Relaxed surfaces of FeCuPt2 (P4/mmm)

Miller indices refer to the conventional cell with roughly a = 3.9 Å, c = 3.6 Å. A slab's termination, or an adsorbate's site, needn't be the most stable one. Unless it was free, the lattice is the bulk crystal's, which may come from another functional.

A (111) slab (10 Cu, 10 Fe and 20 Pt atoms), relaxed in r2SCAN:
40
Lattice="5.5667 0 0 0 8.9958 0 0 0 22.9657" pbc="T T F"
Cu 2.783 2.795 7.062
Cu 0 7.293 7.062
Pt 1.404 0.572 7.153
Pt 4.163 0.572 7.153
Fe 0 2.784 7.153
Pt 1.379 5.07 7.153
Pt 4.188 5.07 7.153
Fe 2.783 7.282 7.153
Cu 0 1.035 9.309
Fe 2.783 1.042 9.264
Pt 1.398 3.276 9.302
Pt 4.169 3.276 9.302
Fe 0 5.54 9.264
Cu 2.783 5.533 9.309
Pt 1.385 7.774 9.302
Pt 4.181 7.774 9.302
Pt 1.392 1.58 11.483
Pt 4.175 1.58 11.483
Cu 0 3.829 11.483
Fe 2.783 3.829 11.483
Pt 1.392 6.078 11.483
Pt 4.175 6.078 11.483
Fe 0 8.327 11.483
Cu 2.783 8.327 11.483
Fe 0 2.118 13.702
Cu 2.783 2.124 13.656
Pt 1.398 4.382 13.664
Pt 4.169 4.382 13.664
Cu 0 6.622 13.656
Fe 2.783 6.616 13.702
Pt 1.385 8.88 13.664
Pt 4.181 8.88 13.664
Fe 2.783 0.376 15.813
Pt 1.379 2.587 15.812
Pt 4.188 2.587 15.812
Fe 0 4.873 15.813
Pt 1.404 7.085 15.812
Pt 4.163 7.085 15.812
Cu 0 0.365 15.904
Cu 2.783 4.863 15.904

A (212) slab (18 Cu, 18 Fe and 36 Pt atoms), relaxed in r2SCAN with the first 32 atoms held:
72
Lattice="8.6291 0 0 2.8935 10.1755 0 0 0 24.8193" pbc="T T F"
Fe 3.591 2.024 10.227
Pt 4.315 4.568 10.227
Fe 5.038 7.112 10.227
Pt 5.761 9.656 10.227
Pt 1.072 1.514 10.851
Cu 1.796 4.057 10.851
Pt 2.519 6.601 10.851
Cu 3.242 9.145 10.851
Fe 7.182 1.003 11.474
Pt 7.906 3.547 11.474
Fe 8.629 6.091 11.474
Pt 9.352 8.635 11.474
Pt 4.663 0.492 12.098
Cu 5.387 3.036 12.098
Pt 6.11 5.58 12.098
Cu 6.833 8.124 12.098
Pt 2.868 2.526 12.721
Fe 3.591 5.07 12.721
Pt 4.315 7.613 12.721
Fe 5.038 10.157 12.721
Cu 8.978 2.015 13.345
Pt 9.701 4.559 13.345
Cu 10.425 7.103 13.345
Pt 11.148 9.647 13.345
Pt 6.459 1.505 13.968
Fe 7.182 4.048 13.968
Pt 7.906 6.592 13.968
Fe 8.629 9.136 13.968
Cu 3.94 0.994 14.592
Pt 4.663 3.538 14.592
Cu 5.387 6.082 14.592
Pt 6.11 8.626 14.592
Cu 6.76 2.025 7.198
Cu 8.207 7.113 7.198
Pt 7.457 4.518 7.275
Pt 8.903 9.606 7.275
Pt 4.256 1.503 7.804
Fe 5.024 4.049 7.793
Pt 5.703 6.591 7.804
Fe 6.471 9.137 7.793
Cu 1.786 0.978 8.287
Cu 3.233 6.065 8.287
Pt 2.511 3.487 8.383
Pt 3.958 8.575 8.383
Pt 7.947 0.483 8.946
Fe 8.667 3.004 8.894
Pt 9.394 5.57 8.946
Fe 10.114 8.092 8.894
Pt 6.14 2.539 9.643
Pt 7.587 7.627 9.643
Cu 5.406 0.01 9.653
Cu 6.853 5.098 9.653
Pt 1.406 0.467 15.184
Fe 2.152 3.003 15.2
Pt 2.852 5.555 15.184
Fe 3.598 8.091 15.2
Cu 7.496 0.037 15.945
Pt 8.218 2.545 15.917
Cu 8.942 5.124 15.945
Pt 9.664 7.633 15.917
Fe 5.729 2.029 16.431
Pt 6.48 4.588 16.415
Fe 7.175 7.117 16.431
Pt 7.927 9.676 16.415
Pt 3.282 1.533 17.039
Pt 4.729 6.621 17.039
Cu 4.023 4.057 17.132
Cu 5.469 9.144 17.132
Pt 1.551 3.55 17.541
Pt 2.998 8.637 17.541
Fe 0.818 0.955 17.564
Fe 2.264 6.043 17.564

A (100) slab (6 Cu, 6 Fe and 12 Pt atoms), relaxed in r2SCAN with the first 8 atoms held:
24
Lattice="3.5333 0 0 0 7.8725 0 0 0 24.0607" pbc="T T F"
Fe 0 0 11.046
Pt 1.767 1.968 11.046
Fe 0 3.936 11.046
Pt 1.767 5.904 11.046
Pt 1.767 0 13.014
Cu 0 1.968 13.014
Pt 1.767 3.936 13.014
Cu 0 5.904 13.014
Fe 0 0 7.099
Fe 0 3.936 7.099
Pt 1.767 1.968 7.159
Pt 1.767 5.904 7.159
Pt 1.767 0 9.072
Cu 0 1.968 9.08
Pt 1.767 3.936 9.072
Cu 0 5.904 9.08
Fe 0 0 15.037
Pt 1.767 1.968 14.974
Fe 0 3.936 15.037
Pt 1.767 5.904 14.974
Pt 1.767 0 16.87
Cu 0 1.968 16.942
Pt 1.767 3.936 16.87
Cu 0 5.904 16.942

A (101) slab (8 Cu, 8 Fe and 16 Pt atoms), relaxed in r2SCAN with the first 16 atoms held:
32
Lattice="6.5934 0 0 1.8934 6.3156 0 0 0 23.4228" pbc="T T F"
Cu 4.7 1.044 9.739
Pt 6.822 2.623 9.739
Cu 2.35 4.202 9.739
Pt 4.472 5.781 9.739
Fe 0.457 0.34 11.054
Pt 2.578 1.919 11.054
Fe 4.7 3.498 11.054
Pt 6.822 5.076 11.054
Pt 4.928 1.214 12.369
Cu 7.05 2.793 12.369
Pt 2.578 4.372 12.369
Cu 4.7 5.951 12.369
Pt 0.685 0.51 13.683
Fe 2.806 2.089 13.683
Pt 4.928 3.667 13.683
Fe 7.05 5.246 13.683
Pt 4.417 0.834 7.229
Cu 6.594 2.453 7.151
Pt 2.067 3.992 7.229
Cu 4.244 5.611 7.151
Fe 2.333 1.736 8.336
Fe 6.577 4.894 8.336
Pt 0.239 0.178 8.394
Pt 4.483 3.336 8.394
Cu 5.179 1.401 15.095
Pt 7.261 2.95 15.095
Cu 2.829 4.559 15.095
Pt 4.911 6.108 15.095
Fe 0.869 0.647 16.192
Pt 3.047 2.267 16.17
Fe 5.112 3.804 16.192
Pt 7.29 5.425 16.17
